Relaxed crystal structures

Nb3O (R-3c), relaxed in r2SCAN:
{"group": "R-3c", "cell": {"a": 5.242, "c": 15.012}, "sites": [["Nb", "18e", 0.3253, 0, 0.25], ["O", "6b", 0, 0, 0]]}
